Relaxed structures from a DFT study of the 180° domain wall on (11-20) in wurtzite CuBr

They can include metastable forms and reference structures, such as a clean host or a free molecule. Learned potentials proposed many of the starting structures, and made any amorphous part.

The unit cell (CuBr), relaxed in r2SCAN+rVV10:
{"group": "P6_3mc", "cell": {"a": 3.833, "c": 6.76}, "sites": [["Br", "2b", "1/3", "2/3", 0.4262], ["Cu", "2b", "1/3", "2/3", 0.0738]]}

The unit cell (CuBr), relaxed in LDA:
{"group": "P6_3mc", "cell": {"a": 3.76, "c": 6.605}, "sites": [["Br", "2b", "1/3", "2/3", 0.4273], ["Cu", "2b", "1/3", "2/3", 0.0727]]}

The unit cell (CuBr), relaxed in HSE06:
{"group": "P6_3mc", "cell": {"a": 3.928, "c": 6.827}, "sites": [["Br", "2b", "1/3", "2/3", 0.4291], ["Cu", "2b", "1/3", "2/3", 0.0709]]}

The unit cell (CuBr), relaxed in r2SCAN:
{"group": "P6_3mc", "cell": {"a": 3.863, "c": 6.779}, "sites": [["Br", "2b", "1/3", "2/3", 0.4271], ["Cu", "2b", "1/3", "2/3", 0.0729]]}

The unit cell (CuBr), relaxed in PBEsol:
{"group": "P6_3mc", "cell": {"a": 3.818, "c": 6.694}, "sites": [["Br", "2b", "1/3", "2/3", 0.4275], ["Cu", "2b", "1/3", "2/3", 0.0725]]}
